Relaxed structures: P63/mmc AuSn(0001) on P63mc AlN(11-20)

5 cells of AuSn(0001) on 3 of AlN(11-20), with [1-100] along [1-101]; the film is strained by +3.6% and −5.0% in the plane and +1.2% along its normal. The learned potential PET-MAD placed the film on the substrate, for up to three pairs of terminations. DFT then relaxed up to 6 Å on each side of the interface, with the rest of the substrate held and the rest of the film rigid, and the same atoms of each slab alone.

The interface (72 Al, 25 Au, 72 N and 25 Sn atoms), relaxed in r2SCAN+rVV10:
194
Lattice="4.9718 5.3721 0 -9.9436 5.3721 0 0 0 44.8" pbc="T T F"
N -4.349 4.478 6.653
N 0.623 4.478 6.653
N -6.837 6.269 6.652
N -1.865 6.269 6.652
N 3.107 6.269 6.652
N -4.349 9.85 6.653
Al -0.103 0.734 6.823
Al -7.559 4.64 6.82
Al -2.587 4.64 6.82
Al 2.385 4.64 6.82
Al -5.074 6.106 6.823
Al -0.103 6.106 6.823
Al -2.484 1.804 8.135
Al -4.971 3.568 8.134
Al 0.001 3.568 8.134
Al -7.456 7.176 8.135
Al -2.484 7.176 8.135
Al -4.971 8.94 8.134
N 0.591 1.79 8.172
N -1.895 3.582 8.171
N 3.077 3.582 8.171
N -4.381 7.162 8.172
N 0.591 7.162 8.172
N -1.895 8.954 8.171
Al -0.009 0.891 9.747
Al -7.466 4.482 9.746
N -4.394 4.468 9.727
Al -2.494 4.482 9.746
N 0.577 4.468 9.727
Al 2.478 4.482 9.746
N -6.881 6.277 9.728
Al -4.981 6.263 9.747
N -1.909 6.277 9.728
Al -0.009 6.263 9.747
N 3.063 6.277 9.728
N -4.394 9.84 9.727
Al -2.494 1.794 11.282
N 0.582 1.79 11.28
Al -4.98 3.579 11.282
N -1.904 3.582 11.28
Al -0.009 3.579 11.282
N 3.068 3.582 11.28
Al -7.466 7.166 11.282
N -4.39 7.162 11.28
Al -2.494 7.166 11.282
N 0.582 7.162 11.28
Al -4.98 8.951 11.282
N -1.904 8.954 11.28
Al -0.008 0.895 12.829
Al -7.466 4.477 12.829
N -4.392 4.477 12.829
Al -2.494 4.477 12.829
N 0.58 4.477 12.829
Al 2.478 4.477 12.829
N -6.878 6.267 12.829
Al -4.98 6.267 12.829
N -1.906 6.267 12.829
Al -0.008 6.267 12.829
N 3.066 6.267 12.829
N -4.392 9.849 12.829
Al -2.494 1.791 14.379
N 0.58 1.791 14.379
Al -4.98 3.581 14.379
N -1.906 3.581 14.379
Al -0.008 3.581 14.379
N 3.066 3.581 14.379
Al -7.466 7.163 14.379
N -4.392 7.163 14.379
Al -2.494 7.163 14.379
N 0.58 7.163 14.379
Al -4.98 8.954 14.379
N -1.906 8.954 14.379
Al -0.008 0.895 15.93
Al -7.466 4.477 15.93
N -4.392 4.477 15.93
Al -2.494 4.477 15.93
N 0.58 4.477 15.93
Al 2.478 4.477 15.93
N -6.878 6.267 15.93
Al -4.98 6.267 15.93
N -1.906 6.267 15.93
Al -0.008 6.267 15.93
N 3.066 6.267 15.93
N -4.392 9.849 15.93
Al -2.494 1.791 17.481
N 0.58 1.791 17.481
Al -4.98 3.581 17.481
N -1.906 3.581 17.481
Al -0.008 3.581 17.481
N 3.066 3.581 17.481
Al -7.466 7.163 17.481
N -4.392 7.163 17.481
Al -2.494 7.163 17.481
N 0.58 7.163 17.481
Al -4.98 8.954 17.481
N -1.906 8.954 17.481
Al -0.001 0.891 19.036
Al -7.458 4.475 19.038
N -4.394 4.476 19.047
Al -2.498 4.478 19.04
N 0.577 4.482 19.016
Al 2.476 4.483 19.018
N -6.876 6.268 19.042
Al -4.98 6.269 19.04
N -1.908 6.27 19.039
Al -0.011 6.272 19.027
N 3.071 6.274 19.035
N -4.382 9.844 19.032
N 3.075 3.589 20.54
Al -2.489 1.799 20.587
N 0.586 1.791 20.585
Al -4.974 3.582 20.611
N -1.913 3.591 20.6
Al -0.014 3.576 20.553
Al -7.456 7.174 20.599
N -4.393 7.15 20.603
Al -2.495 7.162 20.595
N 0.587 7.171 20.567
Al -4.979 8.952 20.581
N -1.899 8.954 20.594
Al -0.003 0.9 22.148
Al -7.463 4.495 22.144
N 0.591 4.494 22.058
Al 2.487 4.489 22.1
N -1.879 6.248 22.147
Al 0.009 6.264 22.103
N 3.086 6.276 22.142
N -4.368 9.871 22.129
N -4.385 4.453 22.212
Al -2.494 4.468 22.186
Al -4.987 6.241 22.165
N -6.875 6.267 22.175
N 3.092 3.577 23.523
Al 0.015 3.611 23.589
N 0.635 7.135 23.626
N -4.319 7.183 23.62
Al -2.457 7.19 23.645
Al -5.059 8.91 23.573
N -1.886 8.955 23.644
Al -2.478 1.781 23.683
N 0.594 1.85 23.652
Al -4.991 3.505 23.749
N -1.865 3.541 23.701
Al -7.471 7.278 23.676
Sn 0.46 5.654 25.327
Sn -7.475 4.13 25.725
Sn -4.508 6.656 25.737
Sn 0.352 1.339 25.77
Sn -2.144 3.91 25.905
Au -5.227 9.398 26.045
Au -1.828 6.771 26.158
Au -7.04 6.951 26.241
Au -4.801 3.997 26.303
Au 2.781 6.357 26.305
Sn 0.605 7.332 28.172
Sn -0.209 3.3 28.344
Sn 3.504 4.309 28.445
Sn -7.214 5.32 28.619
Sn -3.241 6.52 28.643
Au -1.913 1.463 29.494
Au -4.814 4.446 29.513
Au 2.028 2.397 29.631
Au -4.055 8.933 29.618
Au -0.884 5.643 29.674
Sn 0.44 0.586 31.091
Sn -2.543 3.809 31.091
Sn 1.434 4.883 31.091
Sn -5.526 7.032 31.091
Sn -1.549 8.106 31.091
Au -1.908 1.386 32.504
Au 2.069 2.46 32.504
Au -4.891 4.609 32.504
Au -0.914 5.684 32.504
Au -3.897 8.907 32.504
Sn -0.273 3.235 33.935
Sn 3.704 4.309 33.935
Sn -7.234 5.384 33.935
Sn -3.256 6.458 33.935
Sn 0.721 7.533 33.935
Au -1.89 1.305 35.315
Au 2.088 2.38 35.315
Au -4.873 4.529 35.315
Au -0.895 5.603 35.315
Au -3.878 8.826 35.315
Sn 0.177 1.55 37.174
Sn -6.783 3.699 37.174
Sn -2.806 4.773 37.174
Sn 1.172 5.847 37.174
Sn -5.789 7.996 37.174
Au -2.193 2.42 38.184
Au 1.785 3.494 38.184
Au -5.176 5.643 38.184
Au -1.198 6.718 38.184
Au -4.182 9.941 38.184

The strained slab of P63/mmc AuSn(0001) alone (25 Au and 25 Sn atoms), relaxed in r2SCAN+rVV10:
50
Lattice="4.9718 5.3721 0 -9.9436 5.3721 0 0 0 25.92" pbc="T T F"
Sn -2.457 3.774 6.6
Sn 1.522 4.848 6.6
Sn -9.416 5.923 6.601
Sn -5.439 6.997 6.601
Sn -1.462 8.072 6.6
Au -1.827 1.388 7.88
Au 2.151 2.463 7.881
Au -4.81 4.611 7.881
Au -0.832 5.686 7.88
Au -3.815 8.909 7.881
Sn -0.21 3.266 9.335
Sn 3.768 4.341 9.335
Sn -7.17 5.415 9.336
Sn -3.193 6.489 9.335
Sn 0.784 7.563 9.335
Au -1.824 1.397 10.772
Au 2.153 2.472 10.773
Au -4.807 4.62 10.772
Au -0.83 5.694 10.772
Au -3.813 8.918 10.772
Sn 0.551 0.595 12.187
Sn -2.432 3.818 12.187
Sn 1.545 4.893 12.187
Sn -5.415 7.042 12.187
Sn -1.438 8.116 12.187
Au -1.797 1.395 13.6
Au 2.18 2.47 13.6
Au -4.78 4.619 13.6
Au -0.803 5.693 13.6
Au -3.786 8.916 13.6
Sn -0.162 3.245 15.031
Sn 3.815 4.319 15.031
Sn -7.123 5.394 15.031
Sn -3.145 6.468 15.031
Sn 0.832 7.542 15.031
Au -1.779 1.315 16.411
Au 2.199 2.39 16.411
Au -4.762 4.538 16.411
Au -0.784 5.613 16.411
Au -3.767 8.836 16.411
Sn 0.288 1.56 18.27
Sn -6.672 3.708 18.27
Sn -2.695 4.783 18.27
Sn 1.283 5.857 18.27
Sn -5.678 8.006 18.27
Au -2.082 2.429 19.281
Au 1.896 3.504 19.281
Au -5.065 5.653 19.281
Au -1.087 6.727 19.281
Au -4.071 9.95 19.281

The interface (72 Al, 25 Au, 72 N and 25 Sn atoms), relaxed in r2SCAN+rVV10:
194
Lattice="4.9718 5.3721 0 -9.9436 5.3721 0 0 0 44.8" pbc="T T F"
N -4.349 4.478 6.782
N 0.623 4.478 6.782
N -6.837 6.269 6.781
N -1.865 6.269 6.781
N 3.107 6.269 6.781
N -4.349 9.85 6.782
Al -7.559 4.64 6.949
Al -2.587 4.64 6.949
Al 2.385 4.64 6.949
Al -0.103 0.734 6.952
Al -5.074 6.106 6.952
Al -0.103 6.106 6.952
Al -2.484 1.804 8.264
N 0.591 1.79 8.302
Al -4.971 3.568 8.263
N -1.895 3.582 8.3
Al 0.001 3.568 8.263
N 3.077 3.582 8.3
Al -7.456 7.176 8.264
N -4.381 7.162 8.302
Al -2.484 7.176 8.264
N 0.591 7.162 8.302
Al -4.971 8.94 8.263
N -1.895 8.954 8.3
Al -0.009 0.891 9.876
Al -7.466 4.482 9.875
N -4.394 4.468 9.857
Al -2.494 4.482 9.875
N 0.577 4.468 9.857
Al 2.478 4.482 9.875
N -6.881 6.277 9.857
Al -4.981 6.263 9.876
N -1.909 6.277 9.857
Al -0.009 6.263 9.876
N 3.063 6.277 9.857
N -4.394 9.84 9.857
Al -2.494 1.794 11.412
N 0.582 1.79 11.409
Al -4.98 3.579 11.411
N -1.904 3.582 11.409
Al -0.009 3.579 11.411
N 3.068 3.582 11.409
Al -7.466 7.166 11.412
N -4.39 7.162 11.409
Al -2.494 7.166 11.412
N 0.582 7.162 11.409
Al -4.98 8.951 11.411
N -1.904 8.954 11.409
Al -0.008 0.895 12.958
Al -7.466 4.477 12.958
N -4.392 4.477 12.958
Al -2.494 4.477 12.958
N 0.58 4.477 12.958
Al 2.478 4.477 12.958
N -6.878 6.267 12.958
Al -4.98 6.267 12.958
N -1.906 6.267 12.958
Al -0.008 6.267 12.958
N 3.066 6.267 12.958
N -4.392 9.849 12.958
Al -2.494 1.791 14.509
N 0.58 1.791 14.509
Al -4.98 3.581 14.509
N -1.906 3.581 14.509
Al -0.008 3.581 14.509
N 3.066 3.581 14.509
Al -7.466 7.163 14.509
N -4.392 7.163 14.509
Al -2.494 7.163 14.509
N 0.58 7.163 14.509
Al -4.98 8.954 14.509
N -1.906 8.954 14.509
Al -0.008 0.895 16.06
Al -7.466 4.477 16.06
N -4.392 4.477 16.06
Al -2.494 4.477 16.06
N 0.58 4.477 16.06
Al 2.478 4.477 16.06
N -6.878 6.267 16.06
Al -4.98 6.267 16.06
N -1.906 6.267 16.06
Al -0.008 6.267 16.06
N 3.066 6.267 16.06
N -4.392 9.849 16.06
Al -2.494 1.791 17.61
N 0.58 1.791 17.61
Al -4.98 3.581 17.61
N -1.906 3.581 17.61
Al -0.008 3.581 17.61
N 3.066 3.581 17.61
Al -7.466 7.163 17.61
N -4.392 7.163 17.61
Al -2.494 7.163 17.61
N 0.58 7.163 17.61
Al -4.98 8.954 17.61
N -1.906 8.954 17.61
Al -0.005 0.896 19.164
Al -7.463 4.477 19.177
N -4.398 4.479 19.164
Al -2.501 4.48 19.157
N 0.579 4.476 19.166
Al 2.479 4.475 19.166
N -6.88 6.269 19.169
Al -4.984 6.272 19.166
N -1.909 6.271 19.16
Al -0.012 6.266 19.153
N 3.069 6.264 19.155
N -4.389 9.85 19.163
Al -2.497 1.787 20.702
N 0.585 1.792 20.712
Al -4.98 3.585 20.723
N -1.912 3.579 20.693
Al -0.016 3.572 20.714
N 3.066 3.586 20.719
Al -7.459 7.167 20.728
N -4.396 7.177 20.704
Al -2.508 7.175 20.705
N 0.576 7.159 20.692
Al -4.977 8.966 20.721
N -1.905 8.964 20.75
Al -0.048 6.25 22.227
N 3.077 6.242 22.238
N -1.933 6.255 22.249
Al 0.003 0.905 22.274
Al -7.443 4.504 22.325
N -4.387 4.517 22.263
Al -2.5 4.458 22.256
N 0.557 4.462 22.291
Al 2.455 4.474 22.277
N -6.842 6.288 22.293
Al -4.951 6.316 22.295
N -4.362 9.88 22.262
N -1.887 3.42 23.692
N 0.526 7.208 23.677
Al -2.596 1.719 23.751
N 0.682 1.795 23.783
Al -0.043 3.513 23.821
Al -4.945 3.601 23.798
N 3.059 3.626 23.815
Al -7.402 7.225 23.832
Al -2.48 7.211 23.779
N -4.318 7.333 23.756
Al -5.029 9.041 23.802
N -1.845 8.969 23.893
Au -0.697 6.098 25.286
Au 0.311 0.334 25.432
Au -2.964 4.381 25.358
Au -5.397 6.333 25.43
Au 2.263 5.197 25.464
Sn -7.165 4.518 25.932
Sn 0.209 3.219 26.816
Sn -3.681 2.037 26.904
Sn -2.781 6.26 27.179
Sn -5.723 9.388 27.18
Au -1.218 8.318 28.042
Au 0.756 0.839 28.245
Au -2.033 3.789 28.296
Au 1.792 4.926 28.332
Au -5.177 6.99 28.274
Sn -4.574 4.619 29.655
Sn -0.578 5.798 29.694
Sn -7.509 7.851 29.723
Sn -3.53 9.065 29.675
Sn -1.576 1.446 29.785
Au -2.169 3.889 31.115
Au 1.809 4.963 31.115
Au -9.129 6.037 31.115
Au -5.152 7.112 31.115
Au -1.174 8.186 31.115
Sn 0.178 3.089 32.527
Sn -6.782 5.238 32.527
Sn -2.805 6.312 32.527
Sn 1.173 7.387 32.527
Sn -5.788 9.536 32.527
Au -2.174 3.898 33.941
Au 1.803 4.972 33.941
Au -9.135 6.046 33.941
Au -5.157 7.121 33.941
Au -1.18 8.195 33.941
Sn -1.536 1.476 35.385
Sn -4.519 4.7 35.385
Sn -0.541 5.774 35.385
Sn -7.502 7.923 35.385
Sn -3.525 8.997 35.385
Au -2.163 3.878 36.838
Au 1.814 4.952 36.838
Au -9.124 6.027 36.838
Au -5.146 7.101 36.838
Au -1.169 8.176 36.838
Sn 0.189 3.069 38.071
Sn -6.771 5.218 38.071
Sn -2.794 6.292 38.071
Sn 1.183 7.366 38.071
Sn -5.777 9.515 38.071

The strained slab of P63/mmc AuSn(0001) alone (25 Au and 25 Sn atoms), relaxed in r2SCAN+rVV10:
50
Lattice="4.9718 5.3721 0 -9.9436 5.3721 0 0 0 25.6" pbc="T T F"
Au -0.289 7.143 6.767
Au -0.074 1.859 6.862
Sn -4.516 4.384 6.974
Sn -3.414 8.783 7.058
Sn -7.423 7.832 7.214
Sn -0.522 4.481 7.318
Sn 2.308 6.79 7.329
Au 4.101 4.556 7.659
Au -2.747 6.237 7.813
Au -6.753 5.35 8.123
Au -5.067 7.374 9.05
Au -2.599 3.619 9.079
Au 1.609 4.713 9.106
Au -9.187 6.098 9.243
Au -1.147 8.195 9.214
Sn -1.659 1.447 10.535
Sn -0.642 5.718 10.459
Sn -4.6 4.82 10.577
Sn -7.512 7.918 10.62
Sn -3.54 9.038 10.62
Au -2.214 3.949 11.981
Au 1.763 5.023 11.981
Au -9.175 6.098 11.981
Au -5.197 7.172 11.981
Au -1.22 8.246 11.981
Sn 0.133 3.149 13.393
Sn -6.828 5.298 13.393
Sn -2.85 6.373 13.393
Sn 1.127 7.447 13.393
Sn -5.833 9.596 13.393
Au -2.22 3.958 14.807
Au 1.758 5.032 14.807
Au -9.18 6.107 14.807
Au -5.203 7.181 14.807
Au -1.226 8.255 14.807
Sn -1.581 1.537 16.251
Sn 2.396 2.611 16.251
Sn -4.564 4.76 16.251
Sn -0.587 5.834 16.251
Sn -3.57 9.057 16.251
Au -2.209 3.938 17.704
Au 1.769 5.013 17.704
Au -9.169 6.087 17.704
Au -5.192 7.161 17.704
Au -1.214 8.236 17.704
Sn 0.143 3.129 18.937
Sn -6.817 5.278 18.937
Sn -2.84 6.352 18.937
Sn 1.138 7.427 18.937
Sn -5.823 9.575 18.937
